Relaxed structures: amorphous SiO2/HfO2 with an oxide layer of 75% Ho and 25% W

Each slab has the added oxide between SiO2 below and HfO2 above. Learned potentials melted, quenched and relaxed it. DFT then relaxed only its middle, for up to 12 steps.

A slab (Hf24Ho6O111Si24W2), relaxed in r2SCAN:
167
Lattice="10.5 0 0 0 10.5 0 0 0 30" pbc="T T F"
O 9.98 6.447 5.376
O 8.835 9.25 5.397
O 1.002 4.284 5.722
O 8.344 1.584 5.803
Si 9.176 7.733 6.014
O 3.7 4.014 6.14
O 8.813 4.104 6.118
O 4.013 0.08 6.178
O 2.123 1.965 6.243
Si 10.143 5.045 6.216
O 7.734 7.048 6.207
O 5.351 8.254 6.17
Si 8.335 0.041 6.326
O 6.27 3.27 6.388
Si 2.203 3.553 6.548
Si 7.845 2.907 6.639
O 1.362 9.98 6.602
O 6.756 10.362 6.665
Si 2.582 0.539 6.83
O 5.545 5.747 6.758
Si 5.262 9.753 6.794
Si 6.294 7.138 6.888
Si 5.084 4.227 6.956
O 10.095 8.07 7.311
O 9.394 0.018 7.581
Si 0.196 9.522 7.667
O 10.331 5.324 7.819
O 1.98 3.914 8.136
O 7.871 2.614 8.254
O 2.798 0.661 8.429
O 6.611 7.559 8.435
O 4.989 9.603 8.381
O 4.756 4.007 8.525
Si 0.583 4.335 8.866
O 10.26 2.956 9.038
O 0.914 9.46 9.115
Si 5.714 8.552 9.397
Si 8.781 2.73 9.582
Si 1.948 0.096 9.691
Si 4.6 3.79 10.085
O 0.847 4.961 10.315
O 4.018 2.32 10.394
O 4.55 7.921 10.378
O 6.698 9.427 10.365
O 0.864 0.979 10.499
O 8.752 1.46 10.62
O 8.472 3.962 10.627
O 6.031 4.051 10.747
O 3.589 4.808 10.803
O 3.164 10.383 10.77
O 9.591 9.381 11.024
O 7.352 6.493 11.07
Si 9.976 0.391 11.194
Si 7.275 4.939 11.302
Si 3.905 1.147 11.485
Si 6.395 9.995 11.84
O 5.486 0.835 11.861
Si 0.627 5.018 11.951
Si 4.256 7.949 11.989
Ho 8.779 7.778 12.226
O 10.035 6.106 12.268
Si 3.584 5.105 12.395
O 0.269 3.547 12.567
O 4.539 6.448 12.574
O 5.474 8.854 12.61
O 10.103 0.913 12.702
O 2.046 5.404 12.714
Ho 8.722 2.737 12.777
O 2.975 8.533 12.756
O 3.216 1.528 12.892
O 7.366 4.564 12.896
O 7.578 9.957 12.901
O 4.4 4.15 13.397
Ho 1.163 1.87 13.877
O 10.121 8.367 13.987
O 7.373 7.411 14.143
O 7.138 1.871 14.181
Ho 6.038 5.666 14.33
Ho 4.849 2.221 14.453
Hf 6.596 9.122 14.624
Hf 3.127 9.187 14.678
O 9.643 2.238 14.823
O 4.803 10.37 14.941
O 1.658 0.002 15.057
O 4.761 7.7 15.099
Si 8.267 1.561 15.331
O 2.696 2.772 15.448
O 2.009 7.522 15.476
W 0.166 7.637 15.475
O 5.961 3.927 15.646
O 8.305 10.45 15.596
O 9.908 6.122 15.67
O 6.549 9.172 16.63
O 5.194 1.786 16.712
O 7.815 2.296 16.711
O 3.329 5.144 16.688
Si 6.344 2.968 16.898
O 10.174 8.776 16.859
O 3.211 9.32 16.881
Hf 4.089 7.078 16.96
W 2.465 3.595 17.078
O 0.814 3.947 17.104
Ho 1.307 10.447 17.277
O 5.811 6.308 17.441
Hf 5.034 10.293 17.361
Hf 8.34 9.74 17.659
O 2.525 1.761 17.903
O 9.926 0.433 18.44
O 6.238 3.531 18.366
O 4.89 8.471 18.396
O 6.79 0.374 18.489
O 3.108 6.814 18.758
O 7.868 8.274 18.82
O 2.913 3.912 19.151
Hf 6.359 7.064 19.199
O 4.125 0.161 19.364
O 1.532 9.753 19.491
Hf 3.261 1.94 19.819
Hf 3.312 8.68 19.85
O 7.687 5.703 19.859
Hf 6.73 4.086 20.164
O 5.084 5.296 20.294
Hf 3.179 5.616 20.33
Hf 0.036 0.248 20.355
Hf 6.963 0.783 20.4
O 8.044 2.436 20.559
O 1.454 1.785 20.661
O 5.171 2.291 20.662
O 4.965 7.803 20.718
O 8.603 10.332 20.666
O 1.947 7.367 20.75
O 3.283 3.844 22.281
O 6.788 3.848 22.283
O 10.285 3.845 22.277
O 3.298 9.098 22.288
O 6.794 9.099 22.293
O 10.289 9.094 22.29
O 3.289 1.322 22.478
O 6.79 1.325 22.484
O 10.29 1.321 22.472
O 3.289 6.574 22.476
O 6.789 6.575 22.483
O 10.29 6.574 22.476
Hf 1.538 2.439 22.762
Hf 5.038 2.44 22.769
Hf 8.541 2.44 22.766
Hf 1.54 7.69 22.771
Hf 5.041 7.691 22.775
Hf 8.541 7.693 22.776
Hf 3.286 5.104 23.862
Hf 6.788 5.105 23.867
Hf 10.287 5.103 23.86
Hf 3.291 10.356 23.87
Hf 6.791 10.357 23.874
Hf 10.292 10.358 23.868
O 1.536 3.814 24.231
O 5.037 3.814 24.236
O 8.538 3.816 24.234
O 1.543 9.065 24.239
O 5.041 9.067 24.244
O 8.541 9.066 24.248
O 1.538 1.007 24.293
O 5.038 1.007 24.298
O 8.544 1.008 24.295
O 1.538 6.254 24.291
O 5.035 6.254 24.298
O 8.54 6.255 24.296

A slab (Hf24Ho6O111Si24W2), relaxed in r2SCAN:
167
Lattice="10.5 0 0 0 10.5 0 0 0 30" pbc="T T F"
O 6.786 10.088 5.452
O 4.285 0.281 5.645
O 1.712 0.873 5.58
O 9.535 0.22 5.657
O 4.627 8.132 5.711
O 7.779 2.079 6.011
O 3.583 2.873 6.004
O 4.343 5.45 5.958
O 2.183 6.984 6.026
Si 5.308 9.598 6.062
Si 8.001 0.454 6.19
Si 3.167 1.306 6.213
O 9.868 6.897 6.336
Si 0.483 0.132 6.392
Si 3.774 6.914 6.423
O 8.024 4.979 6.603
O 0.832 9.074 6.665
Si 4.42 4.039 6.786
Si 0.841 7.464 6.814
Si 7.532 3.424 6.935
O 5.934 3.531 6.993
Si 8.569 6.41 7.225
O 7.524 7.674 7.467
O 5.565 9.463 7.659
O 7.997 10.326 7.719
O 0.487 0.898 7.838
O 3.092 1.121 7.818
O 3.866 6.94 8.067
Si 7.041 9.083 8.221
O 8.294 2.97 8.286
O 3.903 4.361 8.301
O 1.005 6.893 8.338
O 9.058 6.115 8.736
Si 1.804 0.98 8.783
Si 3.947 5.738 9.174
O 1.847 2.525 9.385
Si 10.386 6.648 9.478
O 6.725 8.654 9.742
Si 8.133 3.047 9.943
O 2.122 10.345 9.868
O 5.192 6.319 10.052
O 2.791 5.101 10.223
O 6.685 2.37 10.34
O 10.099 8.036 10.267
O 4.681 0.602 10.355
Si 2.555 3.488 10.482
O 4.065 8.615 10.509
O 9.476 2.322 10.605
O 0.122 5.462 10.567
Si 5.533 7.862 10.586
O 8.127 4.519 10.668
Si 3.468 10.087 10.796
Si 5.307 1.907 11.08
O 4.008 2.961 11.07
Si 9.332 5.187 11.565
O 1.544 3.046 11.74
Si 10.439 2.653 11.909
Si 9.903 8.066 11.893
O 6.052 7.877 12.074
O 9.044 6.653 12.211
O 9.058 9.437 12.311
O 2.991 10.403 12.316
O 9.79 3.99 12.583
O 5.467 1.639 12.66
O 0.772 8.148 12.683
O 0.014 1.258 12.782
Si 9.404 0.165 13.32
Ho 3.195 1.923 13.477
O 8.136 0.99 13.778
Ho 2.115 9.182 14.016
Ho 5.939 7.951 14.104
O 4.95 5.845 14.181
O 1.68 3.335 14.383
O 6.952 3.861 14.484
Hf 6.442 1.653 14.552
O 3.885 8.258 14.588
O 4.606 3.055 14.673
O 10.118 9.91 14.665
Si 5.453 4.456 14.842
O 8.105 7.595 14.764
O 3.106 0.414 15.008
O 5.81 10.303 15.009
O 0.414 7.18 15.299
W 9.583 8.256 15.471
O 9.848 3.954 15.839
W 1.062 3.54 16.018
Ho 3.822 6.595 16.136
Hf 4.267 9.821 16.329
O 5.534 4.937 16.405
O 6.932 2.078 16.489
O 1.429 1.872 16.592
Ho 7.706 4.16 16.566
O 2.061 4.985 16.599
O 2.525 8.575 16.632
O 5.42 8.064 16.667
O 9.181 8.335 17.188
O 5.697 10.471 17.965
Ho 7.052 8.619 18.145
O 8.648 3.06 18.244
O 7.572 6.117 18.216
O 3.207 10.476 18.224
O 0.721 3.47 18.337
O 3.323 6.663 18.339
O 0.712 6.872 18.398
O 0.663 10.326 18.38
O 8.307 10.464 18.396
Hf 7.134 1.59 18.489
O 3.238 3.317 18.479
Hf 1.785 8.662 18.52
Hf 1.815 1.614 18.637
O 6.326 3.682 18.751
Hf 1.828 5.137 18.767
Si 6.969 5.09 19.308
O 5.545 8.553 19.765
Hf 4.51 10.403 19.782
O 5.607 1.598 19.94
Hf 9.737 3.295 19.869
Hf 4.522 3.367 19.918
Hf 9.762 6.964 19.903
Hf 9.673 10.348 19.86
Hf 4.336 7.006 19.991
O 0.367 1.608 20.08
O 5.628 5.459 20.136
O 0.26 5.135 20.159
O 8.311 8.451 20.2
O 0.332 8.604 20.174
O 3.105 1.55 20.34
O 3.013 8.652 20.259
O 8.321 1.617 20.369
O 8.207 4.957 20.361
O 3.08 5.106 20.401
O 4.197 3.345 22.013
O 9.448 3.341 22.009
O 4.197 6.844 22.012
O 9.446 6.84 22.01
O 4.197 10.342 22.012
O 9.446 10.34 22.01
O 1.668 3.341 22.208
O 6.919 3.34 22.207
O 1.669 6.843 22.207
O 6.918 6.84 22.205
O 1.669 10.343 22.208
O 6.918 10.341 22.205
Hf 2.781 1.592 22.496
Hf 8.031 1.591 22.492
Hf 2.781 5.094 22.496
Hf 8.032 5.091 22.492
Hf 2.783 8.593 22.495
Hf 8.031 8.591 22.493
Hf 0.194 3.34 23.596
Hf 5.446 3.341 23.597
Hf 0.194 6.84 23.595
Hf 5.445 6.84 23.596
Hf 0.195 10.34 23.596
Hf 5.445 10.34 23.597
O 1.339 1.59 24.02
O 4.147 1.594 23.97
O 6.59 1.591 24.018
O 9.397 1.594 23.967
O 1.338 5.091 24.018
O 4.147 5.098 23.972
O 6.59 5.09 24.018
O 9.397 5.093 23.968
O 1.339 8.591 24.02
O 4.148 8.594 23.971
O 6.591 8.59 24.016
O 9.397 8.592 23.968

A slab (Hf24Ho6O111Si24W2), relaxed in r2SCAN:
167
Lattice="10.5 0 0 0 10.5 0 0 0 30" pbc="T T F"
O 10.209 9.089 5.486
O 7.659 10.104 5.476
O 9.969 1.146 5.573
O 5.818 1.536 5.591
O 5.078 9.391 5.551
O 4.571 6.675 5.667
O 2.568 8.235 5.686
O 1.618 2.688 5.836
O 4.926 4.071 6.038
Si 9.177 10.267 6.006
Si 6.171 0 6.052
O 2.42 5.132 6.077
Si 4.148 8.184 6.14
O 7.561 3.459 6.226
Si 1.2 8.951 6.2
O 1.77 10.483 6.212
Si 0.911 1.338 6.342
Si 6.017 2.934 6.43
Si 4.015 5.354 6.455
Si 1.333 4.062 6.671
O 10.188 4.301 6.678
Si 8.727 3.839 7.315
O 0.701 8.116 7.504
O 9.097 10.41 7.646
O 6.209 0.022 7.682
O 4.386 8.223 7.763
O 0.667 1.459 7.942
O 5.759 2.565 8.001
O 4.184 5.686 8.064
O 1.819 3.884 8.193
O 8.077 5.046 8.176
O 8.884 2.545 8.288
Si 9.695 1.157 8.532
Si 5.887 1.155 8.792
Si 4.749 7.035 8.823
O 6.361 6.863 9.033
Si 0.97 7.788 9.039
O 1.427 6.273 9.085
Si 1.528 4.734 9.526
Si 7.414 5.722 9.493
O 4.568 1.021 9.742
O 2.097 8.708 9.824
O 7.068 0.839 9.865
O 10.148 8.246 9.876
O 9.668 0.813 10.094
O 8.711 6.263 10.273
O 4.217 7.121 10.316
O 2.804 4.444 10.419
O 0.165 4.456 10.373
O 6.687 4.791 10.641
Si 8.289 1.241 10.853
O 8.243 2.822 10.959
Si 4.152 1.089 11.323
Si 9.761 5.491 11.255
Si 2.192 9.18 11.389
O 2.832 0.153 11.478
Si 10.043 8.205 11.511
O 3.895 2.616 11.831
Si 7.521 3.958 11.807
Si 3.105 4.039 11.938
O 0.111 6.701 11.915
Si 4.199 6.994 11.924
O 0.697 9.257 12.065
O 8.679 8.568 12.234
O 5.271 0.513 12.347
O 8.185 0.608 12.293
O 3.017 8.064 12.275
O 8.82 4.787 12.355
O 4.022 5.401 12.405
Ho 6.675 9.312 12.629
O 5.56 7.358 12.699
O 1.88 4.066 12.928
O 6.596 3.547 13.046
Ho 5.679 5.339 14.129
Ho 9.257 10.331 14.091
Ho 5.813 1.696 14.285
O 7.104 10.255 14.441
O 7.932 6.293 14.564
O 4.341 3.486 14.732
Ho 2.274 4.9 14.822
O 9.738 8.412 15.001
O 3.985 6.299 15.209
O 0.285 5.831 15.355
O 10.026 1.137 15.498
W 9.295 6.795 15.564
O 4.542 0.654 15.86
O 1.714 3.165 15.913
O 6.599 2.833 16.131
O 6.179 5.399 16.231
Ho 3.674 2.559 16.605
Hf 0.417 2.061 16.932
O 8.744 4.35 16.919
Hf 4.599 6.524 17.099
O 3.332 8.184 17.151
W 7.073 4.135 17.272
O 8.77 7.06 17.283
Hf 4.764 9.836 17.348
O 3.674 4.657 17.428
O 5.955 8.158 17.422
O 2.052 1.026 17.603
O 6.214 0.321 18.121
O 9.45 2.042 18.365
O 1.223 3.27 18.616
O 6.446 5.741 18.573
O 6.733 2.979 18.728
O 0.692 9.357 18.667
O 1.218 6.25 18.765
Hf 7.536 7.802 18.78
Hf 2.216 8.137 18.884
O 8.414 9.591 18.968
Si 2.668 0.909 19.141
Hf 7.815 1.004 19.116
O 3.875 2.037 19.072
Hf 2.546 4.708 19.127
O 3.446 9.945 19.082
O 3.813 6.659 19.214
O 9.384 4.368 20.14
O 9.191 7.546 20.123
Hf 10.473 2.702 20.177
Hf 5.417 2.768 20.348
Hf 10.111 9.439 20.283
O 1.654 1.087 20.41
O 4.077 4.348 20.382
Hf 5.415 5.977 20.358
Hf 10.422 5.997 20.368
O 6.521 7.675 20.524
O 9.432 0.877 20.554
O 6.649 1.188 20.737
O 1.373 4.454 20.833
O 1.315 7.965 20.78
O 6.559 4.379 20.863
O 0.175 2.656 22.412
O 5.426 2.659 22.416
O 0.18 6.159 22.414
O 5.429 6.157 22.415
O 0.178 9.661 22.415
O 5.428 9.66 22.416
O 2.704 2.658 22.614
O 7.954 2.657 22.611
O 2.707 6.157 22.613
O 7.957 6.158 22.609
O 2.706 9.658 22.612
O 7.955 9.658 22.619
Hf 1.593 0.907 22.897
Hf 6.843 0.908 22.901
Hf 1.593 4.408 22.899
Hf 6.842 4.407 22.898
Hf 1.595 7.907 22.898
Hf 6.844 7.907 22.9
Hf 4.178 2.657 24.003
Hf 9.43 2.656 23.999
Hf 4.181 6.156 24.002
Hf 9.429 6.156 24
Hf 4.18 9.658 24.001
Hf 9.433 9.656 24.003
O 0.228 0.908 24.372
O 3.035 0.908 24.425
O 5.476 0.909 24.374
O 8.287 0.909 24.427
O 0.225 4.407 24.369
O 3.034 4.408 24.427
O 5.476 4.406 24.372
O 8.284 4.408 24.422
O 0.227 7.909 24.371
O 3.036 7.908 24.424
O 5.477 7.906 24.372
O 8.286 7.905 24.426

A slab (Hf24Ho6O111Si24W2), relaxed in r2SCAN:
167
Lattice="10.5 0 0 0 10.5 0 0 0 30" pbc="T T F"
O 7.376 3.233 5.166
O 6.539 0.26 5.574
Si 7.037 1.801 5.951
O 9.09 5.178 6.066
O 6.461 5.6 6.12
Si 7.638 4.477 6.207
O 8.537 1.467 6.479
O 10.352 9.984 6.535
O 4.227 7.091 6.58
O 6.605 8.215 6.638
O 5.668 2.308 6.691
O 0.634 2.072 6.759
O 10.481 7.232 6.794
Si 6.073 9.755 6.79
Si 5.798 6.813 6.949
O 4.453 9.65 6.927
Si 9.944 0.983 7.065
O 2.06 8.692 7.061
O 3.15 3.108 7.156
O 0.946 4.693 7.168
Si 10.15 5.696 7.191
Si 0.469 8.68 7.311
Si 3.575 8.362 7.397
Si 1.544 3.213 7.497
O 7.687 3.846 7.705
Si 4.573 2.698 7.817
O 6.627 10.364 8.206
O 5.784 6.479 8.556
O 9.738 0.863 8.666
O 5.279 3.87 8.731
O 9.519 5.755 8.684
O 4.537 1.378 8.772
O 0.088 8.867 8.893
O 3.736 7.984 8.986
O 1.504 2.949 9.084
Si 6.876 3.673 9.089
O 1.816 0.28 9.328
Si 5.978 0.838 9.338
Si 0.288 10.366 9.507
O 6.967 2.114 9.55
Si 4.592 6.773 9.6
O 3.697 5.48 9.858
O 7.486 4.67 10.16
Si 8.968 5.346 10.16
Si 0.955 3.454 10.597
O 5.765 0.105 10.732
O 9.966 4.162 10.697
Ho 2.959 1.085 10.87
O 3.888 2.965 11.001
O 5.183 7.271 11.003
Si 3.489 4.491 11.141
O 10.497 10.164 11.099
O 8.681 6.575 11.193
O 1.867 4.623 11.271
O 1.102 2.188 11.57
O 7.326 8.791 11.956
Si 6.393 10.129 12.204
O 0.585 7.871 12.334
Si 0.792 9.485 12.314
O 2.451 9.71 12.274
O 4.309 5.151 12.384
Si 7.81 7.312 12.377
Si 4.979 6.609 12.473
O 4.933 9.865 12.854
O 6.516 6.533 13.01
O 7.173 0.669 13.084
O 3.941 7.532 13.294
Si 3.623 9.137 13.411
Si 10.488 7.08 13.618
O 8.852 7.303 13.647
O 0.251 10.163 13.67
Ho 10.37 3.477 13.946
O 0.432 5.582 13.876
O 8.524 2.742 14.736
O 0.532 7.923 14.931
O 3.232 9.456 14.879
O 1.302 2.317 15
Ho 7.479 0.675 15.224
Si 0.061 9.5 15.154
O 9.017 9.627 15.522
O 6.314 9.512 15.805
O 10.108 4.244 16.036
O 7.527 5.037 16.163
O 0.992 10.228 16.228
Ho 7.793 7.882 16.345
W 8.384 3.585 16.477
Ho 0.953 6.102 16.48
W 1.197 1.559 16.617
Ho 4.421 8.655 16.569
O 6.943 2.235 16.813
O 9.806 1.662 16.936
O 2.938 1.336 17.005
O 2.762 7.152 17.036
O 9.72 7.083 17.059
O 5.961 7.182 17.092
O 1.243 2.882 18.067
O 8.56 3.509 18.366
O 7.985 8.505 18.582
O 4.559 3.094 18.747
O 1.025 5.744 18.689
O 1.042 0.623 18.849
O 4.679 0.569 18.76
O 4.431 8.459 18.764
O 8.064 0.825 18.901
Hf 6.247 1.871 18.854
O 7.964 6.008 18.949
O 0.993 8.301 18.906
Hf 2.954 1.863 19.049
O 4.495 5.892 18.995
Hf 9.837 1.847 19.074
Hf 6.192 7.127 19.093
Hf 2.762 7.192 19.094
Hf 9.699 7.26 19.085
O 6.513 3.36 20.221
Hf 4.602 4.465 20.311
Hf 8.124 4.592 20.313
Hf 7.977 9.823 20.303
O 2.695 3.402 20.384
O 9.934 3.382 20.41
Hf 1.081 4.614 20.366
Hf 1.017 9.722 20.353
Hf 4.552 9.779 20.363
O 6.284 8.623 20.53
O 2.792 8.67 20.61
O 9.674 8.693 20.564
O 2.874 0.696 20.745
O 6.271 0.687 20.752
O 9.806 0.677 20.784
O 6.286 5.813 20.821
O 2.699 5.924 20.805
O 9.844 5.936 20.767
O 8.046 4.771 22.448
O 4.552 10.018 22.449
O 1.049 4.765 22.454
O 4.543 4.766 22.453
O 1.044 10.017 22.451
O 8.042 10.019 22.451
O 4.548 2.042 22.644
O 8.046 2.047 22.635
O 1.048 7.291 22.646
O 4.546 7.293 22.642
O 8.045 7.294 22.644
O 1.045 2.042 22.651
Hf 2.795 0.929 22.934
Hf 6.298 0.926 22.933
Hf 9.793 0.929 22.935
Hf 2.797 6.176 22.938
Hf 6.295 6.178 22.933
Hf 9.796 6.18 22.934
Hf 1.046 3.514 24.038
Hf 4.548 3.511 24.035
Hf 8.046 3.513 24.03
Hf 1.046 8.763 24.034
Hf 4.547 8.763 24.034
Hf 8.045 8.763 24.035
O 2.795 4.804 24.412
O 6.294 4.803 24.404
O 9.794 4.806 24.405
O 2.796 10.056 24.403
O 6.295 10.055 24.409
O 9.791 10.056 24.406
O 2.798 2.364 24.461
O 6.3 2.362 24.458
O 9.791 2.365 24.461
O 2.798 7.615 24.462
O 6.295 7.612 24.461
O 9.796 7.615 24.46

A slab (Hf24Ho6O111Si24W2), relaxed in r2SCAN:
167
Lattice="10.5 0 0 0 10.5 0 0 0 30" pbc="T T F"
O 6.931 1.698 5.453
O 6.355 4.455 5.683
O 7.755 9.486 5.677
O 8.863 3.273 5.802
O 6.727 7.056 5.952
O 9.401 7.14 6.04
Si 7.271 3.165 6.097
Si 6.895 0.259 6.255
O 0.881 2.665 6.29
Si 8.002 7.991 6.339
O 5.298 10.439 6.257
O 4.234 6.1 6.367
Si 5.842 5.8 6.498
O 1.516 6.285 6.506
O 3.029 1.208 6.875
Si 10.006 3.238 6.939
O 3.01 3.944 6.897
Si 10.464 6.344 7.046
Si 2.876 5.554 7.091
Si 2.219 2.569 7.209
O 10.113 4.796 7.385
Si 4.367 0.51 7.46
O 7.133 3.147 7.71
O 7.339 0.576 7.813
O 8.03 8.326 7.923
O 6.109 5.636 8.085
O 9.803 2.257 8.258
O 5.075 1.674 8.363
O 4.183 9.731 8.422
O 10.271 7.116 8.47
Si 6.678 1.872 8.58
O 2.779 5.827 8.691
O 1.797 2.549 8.789
Si 8.895 7.682 9.128
Si 0.376 2.194 9.462
Si 6.46 5.775 9.636
O 7.764 6.697 9.766
Si 3.418 6.454 10.044
Si 3.896 9.422 9.965
O 3.077 8.036 10.085
O 0.538 0.77 10.238
O 6.942 1.926 10.165
O 6.999 4.446 10.344
O 5.029 6.255 10.286
O 9.26 8.478 10.537
O 3.095 0.17 10.576
O 0.062 3.327 10.579
O 5.299 9.271 10.727
Si 6.565 3.14 11.191
Si 1.758 0.599 11.338
O 2.604 5.758 11.252
O 5.121 3.447 11.762
O 1.948 2.101 11.977
Si 0.624 3.02 12.074
Si 8.693 8.209 12.075
O 7.263 8.91 12.32
Si 5.727 9.368 12.276
O 7.535 3.007 12.52
O 1.462 10.024 12.479
O 8.709 6.681 12.575
O 5.652 0.452 12.722
O 9.994 2.157 12.82
O 0.852 4.486 12.763
Si 2.09 5.613 12.758
O 1.204 6.897 13.266
O 4.851 8.46 13.282
O 9.541 9.022 13.266
Si 8.59 2.392 13.578
Ho 5.158 4.453 13.634
O 3.246 5.27 13.772
Hf 0.954 8.754 13.855
Si 5.021 1.086 14.075
Ho 9.682 5.577 14.086
O 3.562 0.522 14.386
O 5.287 2.59 14.444
O 8.248 1.114 14.506
O 8.858 3.535 14.718
O 1.5 2.892 14.932
O 5.82 0.193 15.304
Ho 4.475 8.886 15.293
O 2.231 9.262 15.375
Ho 8.595 9.469 15.381
O 5.83 5.516 15.618
O 10.449 8.282 15.657
O 0.729 5.457 15.774
O 8.606 6.24 15.826
O 6.814 8.104 15.817
Ho 2.141 1.131 15.959
O 10.372 0.653 16.127
Si 1.23 3.942 16.084
Hf 8.949 1.991 16.401
W 6.854 6.45 16.689
O 4.189 1.614 16.917
O 6.902 2.544 16.95
O 10.314 3.514 16.947
O 3.485 7.646 16.904
O 7.766 0.229 17.021
Hf 1.538 8.164 17.036
W 5.963 0.91 17.091
O 2.244 3.597 17.303
Hf 9.817 5.809 17.549
O 7.79 5.198 17.863
O 5.366 9.805 17.894
O 1.223 6.525 18.13
O 5.838 7.041 18.072
O 9.159 7.577 18.168
O 1.882 1.353 18.499
O 2.221 9.21 18.549
O 9.103 2.104 18.588
Hf 3.705 2.812 18.765
Hf 4.186 8.082 18.778
O 5.694 1.625 18.881
Hf 0.584 3.008 18.912
O 5.03 4.16 18.871
Ho 6.989 3.531 19.079
O 10.269 4.793 19.294
O 2.222 3.919 19.797
O 7.587 9.867 20
O 10.442 9.871 20.017
Hf 2.008 0.12 20.089
Hf 1.638 5.856 20.089
O 3.357 6.883 20.102
Hf 8.961 8.128 20.073
Hf 9.033 0.819 20.18
O 4.056 9.566 20.234
Hf 5.701 0.207 20.291
O 3.691 1.606 20.497
O 0.338 1.863 20.608
O 7.294 1.899 20.687
O 0.217 7.17 20.67
O 7.423 7.225 20.673
O 2.017 0.562 22.279
O 5.52 0.563 22.278
O 9.015 0.556 22.276
O 2.012 5.811 22.276
O 5.518 5.813 22.274
O 9.021 5.806 22.274
O 2.018 3.087 22.467
O 5.517 3.089 22.465
O 9.017 3.082 22.47
O 2.018 8.337 22.468
O 5.517 8.339 22.465
O 9.019 8.334 22.467
Hf 0.268 1.969 22.759
Hf 3.767 1.972 22.759
Hf 7.266 1.969 22.761
Hf 0.267 7.217 22.76
Hf 3.766 7.223 22.757
Hf 7.266 7.221 22.755
Hf 2.017 4.555 23.858
Hf 5.517 4.556 23.855
Hf 9.017 4.554 23.859
Hf 2.018 9.804 23.86
Hf 5.518 9.805 23.859
Hf 9.017 9.803 23.859
O 0.265 0.594 24.231
O 3.768 0.597 24.23
O 7.268 0.596 24.234
O 0.265 5.845 24.235
O 3.766 5.847 24.226
O 7.267 5.848 24.227
O 0.269 3.404 24.285
O 3.768 3.406 24.285
O 7.264 3.406 24.285
O 0.268 8.653 24.287
O 3.768 8.655 24.286
O 7.266 8.655 24.282
